Relaxed structures: P4/nmm ThOTe(001) on P42/mnm ZnF2(100)

5 cells of ThOTe(001) on 6 of ZnF2(100), with [2-10] along [010]; the film is strained by +1.7% and +1.4% in the plane and −2.3% along its normal. The learned potential PET-MAD placed the film on the substrate, for up to three pairs of terminations. DFT then relaxed up to 6 Å on each side of the interface, with the rest of the substrate held and the rest of the film rigid, and the same atoms of each slab alone.

The interface (96 F, 30 O, 30 Te, 30 Th and 48 Zn atoms), relaxed in r2SCAN+rVV10:
234
Lattice="0 9.3659 0 -9.3961 0 0 0 0 56" pbc="T T F"
F -6.267 1.724 7.4
F -3.135 1.724 7.4
F -0.003 1.724 7.4
F -6.267 6.408 7.4
F -3.135 6.408 7.4
F -0.003 6.408 7.4
Zn -7.832 2.306 8.373
Zn -4.7 2.306 8.373
Zn -1.568 2.306 8.373
Zn -7.832 6.989 8.373
Zn -4.7 6.989 8.373
Zn -1.568 6.989 8.373
F -6.265 3.37 9.25
F -3.133 3.37 9.25
F -0.001 3.37 9.25
F -6.265 8.053 9.25
F -3.133 8.053 9.25
F -0.001 8.053 9.25
F -7.829 0.973 9.864
F -4.697 0.973 9.864
F -1.565 0.973 9.864
F -7.829 5.656 9.864
F -4.697 5.656 9.864
F -1.565 5.656 9.864
Zn -9.395 0.006 10.749
Zn -6.263 0.006 10.749
Zn -3.131 0.006 10.749
Zn -9.395 4.689 10.749
Zn -6.263 4.689 10.749
Zn -3.131 4.689 10.749
F -7.829 3.748 11.652
F -4.696 3.748 11.652
F -1.564 3.748 11.652
F -7.829 8.43 11.652
F -4.696 8.43 11.652
F -1.564 8.43 11.652
F -6.264 1.41 12.186
F -3.132 1.41 12.186
F 0 1.41 12.186
F -6.264 6.093 12.186
F -3.132 6.093 12.186
F 0 6.093 12.186
Zn -7.83 2.341 13.093
Zn -4.698 2.341 13.093
Zn -1.566 2.341 13.093
Zn -7.83 7.024 13.093
Zn -4.698 7.024 13.093
Zn -1.566 7.024 13.093
F -6.264 3.265 14.017
F -3.132 3.265 14.017
F 0 3.265 14.017
F -6.264 7.948 14.017
F -3.132 7.948 14.017
F 0 7.948 14.017
F -7.83 0.923 14.511
F -4.698 0.923 14.511
F -1.566 0.923 14.511
F -7.83 5.606 14.511
F -4.698 5.606 14.511
F -1.566 5.606 14.511
Zn -6.264 0 15.435
Zn -3.132 0 15.435
Zn 0 0 15.435
Zn -6.264 4.683 15.435
Zn -3.132 4.683 15.435
Zn 0 4.683 15.435
F -7.83 3.76 16.358
F -4.698 3.76 16.358
F -1.566 3.76 16.358
F -7.83 8.443 16.358
F -4.698 8.443 16.358
F -1.566 8.443 16.358
F -6.264 1.418 16.853
F -3.132 1.418 16.853
F 0 1.418 16.853
F -6.264 6.101 16.853
F -3.132 6.101 16.853
F 0 6.101 16.853
Zn -7.83 2.341 17.776
Zn -4.698 2.341 17.776
Zn -1.566 2.341 17.776
Zn -7.83 7.024 17.776
Zn -4.698 7.024 17.776
Zn -1.566 7.024 17.776
F -6.264 3.265 18.7
F -3.132 3.265 18.7
F 0 3.265 18.7
F -6.264 7.948 18.7
F -3.132 7.948 18.7
F 0 7.948 18.7
F -7.83 0.923 19.194
F -4.698 0.923 19.194
F -1.566 0.923 19.194
F -7.83 5.606 19.194
F -4.698 5.606 19.194
F -1.566 5.606 19.194
Zn -6.264 0 20.117
Zn -3.132 0 20.117
Zn 0 0 20.117
Zn -6.264 4.683 20.117
Zn -3.132 4.683 20.117
Zn 0 4.683 20.117
F -7.831 3.718 20.993
F -4.686 3.724 20.997
F -1.577 3.739 21.001
F -7.828 8.414 21.004
F -4.702 8.415 20.991
F -1.565 8.41 20.971
F -3.168 6.082 21.529
F -6.266 1.386 21.576
F -3.133 1.39 21.591
F -0.003 1.386 21.575
F -9.354 6.071 21.554
F -6.27 6.063 21.589
Zn -1.577 2.37 22.448
Zn -1.57 7.015 22.378
Zn -7.833 2.348 22.475
Zn -4.691 2.358 22.457
Zn -7.814 7.046 22.477
Zn -4.709 7.034 22.458
F -6.238 3.378 23.239
F -0.036 3.384 23.247
F -3.125 8.044 23.217
F -0.019 8.021 23.255
F -6.251 8.056 23.301
F -3.128 3.337 23.405
F -1.59 5.683 23.818
F -7.837 1.052 24
F -4.716 1.108 24.023
F -1.542 1.118 24.004
F -4.703 5.747 24.007
F -7.807 5.812 24.088
Zn -9.389 4.698 24.739
Zn -3.139 9.355 24.693
Zn -6.258 4.593 24.801
Zn -0.002 9.289 24.768
Zn -3.139 4.723 24.863
Zn -6.259 9.328 24.87
F -7.858 3.704 25.424
F -4.64 8.577 25.631
F -1.615 8.602 25.602
F -7.844 8.546 25.669
F -4.707 3.997 25.808
F -1.512 4.498 25.924
Te -6.002 0.849 28.17
Te -2.206 2.592 28.237
Te -4.059 6.429 28.197
Te -7.845 4.613 28.286
Te -0.307 8.293 28.344
Th -8.783 1.746 29.801
Th -5.017 3.621 29.754
Th -1.275 5.486 29.774
Th -6.891 7.379 29.791
Th -3.151 9.234 29.787
O -1.271 0.81 31.044
O -4.106 1.742 31.006
O -6.894 2.69 31.005
O -0.335 3.618 31.006
O -3.143 4.541 30.998
O -5.937 5.502 31.014
O -8.776 6.428 31.048
O -2.222 7.343 31.024
O -5.025 8.315 30.995
O -7.811 9.261 31.026
Th -7.838 4.565 32.247
Th -0.325 8.296 32.246
Th -5.962 0.822 32.275
Th -2.209 2.679 32.258
Th -4.082 6.424 32.263
Te -8.781 1.749 33.708
Te -5.023 3.622 33.708
Te -1.265 5.495 33.708
Te -6.902 7.368 33.708
Te -3.144 9.242 33.708
Te -5.962 0.813 35.776
Te -2.203 2.686 35.776
Te -7.841 4.559 35.776
Te -4.082 6.432 35.776
Te -0.324 8.305 35.776
Th -8.781 1.747 37.232
Th -5.023 3.62 37.232
Th -1.264 5.493 37.232
Th -6.902 7.367 37.232
Th -3.143 9.24 37.232
O -1.264 0.811 38.489
O -4.082 1.748 38.485
O -6.901 2.684 38.489
O -0.323 3.622 38.485
O -3.143 4.557 38.489
O -5.961 5.495 38.485
O -8.78 6.43 38.489
O -2.202 7.368 38.485
O -5.022 8.303 38.489
O -7.84 9.241 38.485
Th -5.961 0.812 39.74
Th -2.203 2.685 39.74
Th -7.84 4.558 39.74
Th -4.082 6.431 39.74
Th -0.323 8.305 39.74
Te -8.781 1.749 41.197
Te -5.023 3.622 41.197
Te -1.265 5.495 41.197
Te -6.902 7.368 41.197
Te -3.144 9.242 41.197
Te -5.962 0.813 43.264
Te -2.203 2.686 43.264
Te -7.841 4.559 43.264
Te -4.082 6.432 43.264
Te -0.324 8.305 43.264
Th -8.785 1.747 44.695
Th -5.026 3.62 44.695
Th -1.268 5.493 44.695
Th -6.905 7.367 44.695
Th -3.147 9.24 44.695
O -1.262 0.81 45.936
O -4.082 1.747 45.932
O -6.9 2.683 45.936
O -0.323 3.62 45.932
O -3.141 4.557 45.936
O -5.961 5.494 45.932
O -8.779 6.43 45.936
O -2.202 7.367 45.932
O -5.021 8.303 45.936
O -7.84 9.24 45.932
Th -5.965 0.809 47.136
Th -2.207 2.682 47.136
Th -7.845 4.555 47.136
Th -4.086 6.428 47.136
Th -0.328 8.302 47.136
Te -8.783 1.746 48.66
Te -5.024 3.619 48.66
Te -1.266 5.492 48.66
Te -6.904 7.365 48.66
Te -3.145 9.238 48.66

The strained slab of P4/nmm ThOTe(001) alone (30 O, 30 Te and 30 Th atoms), relaxed in r2SCAN+rVV10:
90
Lattice="0 9.3659 0 -9.3961 0 0 0 0 33.6" pbc="T T F"
Te -5.97 0.848 6.539
Te -2.211 2.721 6.539
Te -7.849 4.595 6.539
Te -4.09 6.468 6.539
Te -0.332 8.341 6.539
Th -8.789 1.785 8.094
Th -5.031 3.658 8.094
Th -1.272 5.531 8.094
Th -6.91 7.405 8.094
Th -3.151 9.278 8.094
O -1.271 0.848 9.329
O -4.09 1.784 9.328
O -6.909 2.721 9.329
O -0.332 3.658 9.328
O -3.15 4.595 9.329
O -5.969 5.531 9.328
O -8.788 6.468 9.329
O -2.211 7.404 9.328
O -5.029 8.341 9.329
O -7.848 9.277 9.328
Th -5.97 0.848 10.571
Th -2.211 2.721 10.571
Th -7.849 4.595 10.571
Th -4.09 6.468 10.571
Th -0.332 8.341 10.571
Te -8.788 1.785 12.023
Te -5.03 3.658 12.023
Te -1.272 5.531 12.023
Te -6.909 7.404 12.023
Te -3.151 9.277 12.023
Te -5.969 0.849 14.09
Te -2.21 2.722 14.09
Te -7.848 4.595 14.09
Te -4.089 6.468 14.09
Te -0.331 8.341 14.09
Th -8.788 1.783 15.546
Th -5.03 3.656 15.546
Th -1.271 5.529 15.546
Th -6.909 7.402 15.546
Th -3.151 9.276 15.546
O -1.271 0.847 16.804
O -4.089 1.784 16.799
O -6.908 2.72 16.804
O -0.33 3.658 16.799
O -3.15 4.593 16.804
O -5.968 5.531 16.799
O -8.787 6.466 16.804
O -2.209 7.404 16.799
O -5.029 8.339 16.804
O -7.847 9.277 16.799
Th -5.968 0.848 18.054
Th -2.21 2.721 18.054
Th -7.847 4.594 18.054
Th -4.089 6.467 18.054
Th -0.33 8.34 18.054
Te -8.788 1.785 19.511
Te -5.03 3.658 19.511
Te -1.272 5.531 19.511
Te -6.909 7.404 19.511
Te -3.151 9.277 19.511
Te -5.969 0.849 21.579
Te -2.21 2.722 21.579
Te -7.848 4.595 21.579
Te -4.089 6.468 21.579
Te -0.331 8.341 21.579
Th -8.792 1.783 23.009
Th -5.033 3.656 23.009
Th -1.275 5.529 23.009
Th -6.912 7.402 23.009
Th -3.154 9.276 23.009
O -1.269 0.846 24.25
O -4.089 1.783 24.246
O -6.907 2.719 24.25
O -0.33 3.656 24.246
O -3.148 4.593 24.25
O -5.968 5.529 24.246
O -8.786 6.466 24.25
O -2.209 7.403 24.246
O -5.028 8.339 24.25
O -7.847 9.276 24.246
Th -5.972 0.845 25.45
Th -2.214 2.718 25.45
Th -7.852 4.591 25.45
Th -4.093 6.464 25.45
Th -0.335 8.337 25.45
Te -8.79 1.781 26.974
Te -5.032 3.655 26.974
Te -1.273 5.528 26.974
Te -6.911 7.401 26.974
Te -3.152 9.274 26.974
